Relaxed structures: I4/mmm KrF2(112) on P63/mmc WSe2(0001)

3 cells of KrF2(112) on 8 of WSe2(0001), with [1-10] along [1-100]; the film is strained by +2.1% and +0.7% in the plane and +1.1% along its normal. The learned potential PET-MAD placed the film on the substrate, for up to three pairs of terminations. DFT then relaxed up to 6 Å on each side of the interface, with the rest of the substrate held and the rest of the film rigid, and the same atoms of each slab alone.

The interface (54 F, 27 Kr, 64 Se and 32 W atoms), relaxed in r2SCAN+rVV10:
177
Lattice="0 5.7146 0 -13.1973 0 0 0 0 60.48" pbc="T T F"
Se -11.541 0.946 7.337
Se -8.242 0.946 7.337
Se -4.942 0.946 7.337
Se -1.643 0.946 7.337
Se -13.191 3.803 7.337
Se -9.892 3.803 7.337
Se -6.592 3.803 7.337
Se -3.293 3.803 7.337
W -13.194 1.898 9
W -9.894 1.898 9
W -6.595 1.898 9
W -3.296 1.898 9
W -11.544 4.755 9
W -8.245 4.755 9
W -4.945 4.755 9
W -1.646 4.755 9
Se -11.544 0.945 10.661
Se -8.245 0.945 10.661
Se -4.945 0.945 10.661
Se -1.646 0.945 10.661
Se -13.193 3.803 10.661
Se -9.894 3.803 10.661
Se -6.595 3.803 10.661
Se -3.296 3.803 10.661
Se -9.898 1.905 13.977
Se -6.599 1.905 13.977
Se -3.299 1.905 13.977
Se 0 1.905 13.977
Se -11.548 4.762 13.977
Se -8.248 4.762 13.977
Se -4.949 4.762 13.977
Se -1.65 4.762 13.977
W -11.548 0.952 15.643
W -8.248 0.952 15.643
W -4.949 0.952 15.643
W -1.65 0.952 15.643
W -9.898 3.81 15.643
W -6.599 3.81 15.643
W -3.299 3.81 15.643
W 0 3.81 15.643
Se -9.898 1.905 17.309
Se -6.599 1.905 17.309
Se -3.299 1.905 17.309
Se 0 1.905 17.309
Se -11.548 4.762 17.309
Se -8.248 4.762 17.309
Se -4.949 4.762 17.309
Se -1.65 4.762 17.309
Se -11.548 0.952 20.518
Se -8.248 0.952 20.518
Se -4.949 0.952 20.518
Se -1.65 0.952 20.518
Se -9.898 3.81 20.518
Se -6.599 3.81 20.518
Se -3.299 3.81 20.518
Se 0 3.81 20.518
W -9.898 1.905 22.185
W -6.599 1.905 22.185
W -3.299 1.905 22.185
W 0 1.905 22.185
W -11.548 4.762 22.185
W -8.248 4.762 22.185
W -4.949 4.762 22.185
W -1.65 4.762 22.185
Se -11.548 0.952 23.851
Se -8.248 0.952 23.851
Se -4.949 0.952 23.851
Se -1.65 0.952 23.851
Se -9.898 3.81 23.851
Se -6.599 3.81 23.851
Se -3.299 3.81 23.851
Se 0 3.81 23.851
Se -13.177 1.875 27.143
Se -9.872 1.873 27.139
Se -11.525 4.724 27.142
Se -8.222 4.727 27.146
Se -6.574 1.877 27.15
Se -3.278 1.882 27.153
Se -4.925 4.737 27.155
Se -1.63 4.736 27.152
W -11.521 0.915 28.801
W -8.228 0.917 28.808
W -4.925 0.929 28.82
W -1.627 0.927 28.816
W -13.174 3.779 28.813
W -9.874 3.775 28.812
W -6.575 3.781 28.82
W -3.277 3.785 28.823
Se -13.16 1.87 30.467
Se -9.879 1.865 30.469
Se -6.586 1.87 30.478
Se -3.275 1.88 30.489
Se -11.524 4.729 30.476
Se -8.229 4.729 30.479
Se -4.926 4.743 30.484
Se -1.622 4.74 30.481
F -5.074 2.987 33.004
F -0.805 2.994 32.986
F -9.524 3.64 33.006
Kr -6.566 3.135 34.208
Kr -2.239 3.133 34.25
Kr -10.99 3.35 34.218
F -12.177 0.339 34.801
F -3.402 0.323 34.811
F -7.733 0.379 34.822
F -12.441 3.14 35.46
F -8.02 3.25 35.453
F -3.662 3.227 35.535
Kr -4.784 0.323 36.126
Kr -0.373 0.317 36.105
Kr -9.144 0.371 36.107
F -1.213 3.132 37.186
F -10.02 3.225 37.174
F -5.631 3.181 37.173
F -6.197 0.319 37.399
F -1.799 0.284 37.365
F -10.582 0.362 37.355
Kr -11.45 3.203 38.431
Kr -7.056 3.18 38.431
Kr -2.646 3.155 38.44
F -12.662 0.322 39.17
F -8.263 0.322 39.17
F -3.864 0.322 39.17
F -12.868 3.175 39.7
F -8.469 3.175 39.7
F -4.07 3.175 39.7
Kr -9.615 0.321 40.51
Kr -5.216 0.321 40.51
Kr -0.817 0.321 40.51
F -10.752 3.18 41.328
F -6.353 3.18 41.328
F -1.954 3.18 41.328
F -10.959 0.318 41.858
F -6.559 0.318 41.858
F -2.16 0.318 41.858
Kr -12.105 3.178 42.667
Kr -7.706 3.178 42.667
Kr -3.307 3.178 42.667
F -8.843 0.322 43.485
F -4.444 0.322 43.485
F -0.045 0.322 43.485
F -9.049 3.175 44.016
F -4.65 3.175 44.016
F -0.251 3.175 44.016
Kr -10.195 0.321 44.825
Kr -5.796 0.321 44.825
Kr -1.397 0.321 44.825
F -11.332 3.18 45.643
F -6.933 3.18 45.643
F -2.534 3.18 45.643
F -11.538 0.318 46.173
F -7.139 0.318 46.173
F -2.74 0.318 46.173
Kr -12.613 3.178 47.052
Kr -8.214 3.178 47.052
Kr -3.815 3.178 47.052
F -9.257 0.318 48.009
F -4.858 0.318 48.009
F -0.459 0.318 48.009
F -9.499 3.173 48.462
F -5.1 3.173 48.462
F -0.701 3.173 48.462
Kr -10.657 0.319 49.302
Kr -6.258 0.319 49.302
Kr -1.859 0.319 49.302
F -11.492 3.188 50.361
F -7.093 3.188 50.361
F -2.694 3.188 50.361
F -12.052 0.318 50.621
F -7.653 0.318 50.621
F -3.254 0.318 50.621
Kr -12.903 3.165 51.652
Kr -8.504 3.165 51.652
Kr -4.105 3.165 51.652
F -9.898 3.131 52.932
F -5.498 3.131 52.932
F -1.099 3.131 52.932

The strained slab of I4/mmm KrF2(112) alone (54 F and 27 Kr atoms), relaxed in r2SCAN+rVV10:
81
Lattice="0 5.7146 0 -13.1973 0 0 0 0 33.6" pbc="T T F"
F -9.54 3.243 7.032
F -5.146 3.227 7.038
F -0.75 3.234 7.029
Kr -10.964 3.224 8.271
Kr -6.574 3.214 8.274
Kr -2.177 3.218 8.265
F -3.188 0.348 9.074
F -12 0.373 9.11
F -7.585 0.357 9.082
F -12.396 3.204 9.535
F -8.006 3.192 9.536
F -3.611 3.211 9.527
Kr -9.011 0.348 10.338
Kr -4.609 0.344 10.332
Kr -0.234 0.363 10.363
F -9.965 3.197 11.289
F -5.564 3.201 11.291
F -1.163 3.204 11.291
F -10.463 0.34 11.571
F -6.06 0.335 11.566
F -1.681 0.359 11.601
Kr -11.381 3.183 12.556
Kr -6.983 3.185 12.555
Kr -2.583 3.188 12.556
F -12.575 0.315 13.31
F -8.175 0.315 13.31
F -3.776 0.315 13.31
F -12.781 3.167 13.84
F -8.382 3.167 13.84
F -3.983 3.167 13.84
Kr -9.528 0.314 14.65
Kr -5.129 0.314 14.65
Kr -0.73 0.314 14.65
F -10.665 3.172 15.468
F -6.266 3.172 15.468
F -1.867 3.172 15.468
F -10.871 0.31 15.998
F -6.472 0.31 15.998
F -2.073 0.31 15.998
Kr -12.017 3.171 16.808
Kr -7.618 3.171 16.808
Kr -3.219 3.171 16.808
F -13.154 0.315 17.625
F -8.755 0.315 17.625
F -4.356 0.315 17.625
F -8.961 3.167 18.156
F -4.562 3.167 18.156
F -0.163 3.167 18.156
Kr -10.108 0.314 18.965
Kr -5.709 0.314 18.965
Kr -1.31 0.314 18.965
F -11.245 3.172 19.783
F -6.846 3.172 19.783
F -2.446 3.172 19.783
F -11.451 0.31 20.314
F -7.052 0.31 20.314
F -2.653 0.31 20.314
Kr -12.525 3.171 21.192
Kr -8.126 3.171 21.192
Kr -3.727 3.171 21.192
F -9.17 0.31 22.149
F -4.771 0.31 22.149
F -0.372 0.31 22.149
F -9.412 3.166 22.602
F -5.013 3.166 22.602
F -0.614 3.166 22.602
Kr -10.57 0.312 23.442
Kr -6.171 0.312 23.442
Kr -1.772 0.312 23.442
F -11.405 3.181 24.501
F -7.006 3.181 24.501
F -2.607 3.181 24.501
F -11.965 0.31 24.761
F -7.566 0.31 24.761
F -3.167 0.31 24.761
Kr -12.816 3.158 25.792
Kr -8.416 3.158 25.792
Kr -4.017 3.158 25.792
F -9.81 3.124 27.072
F -5.411 3.124 27.072
F -1.012 3.124 27.072
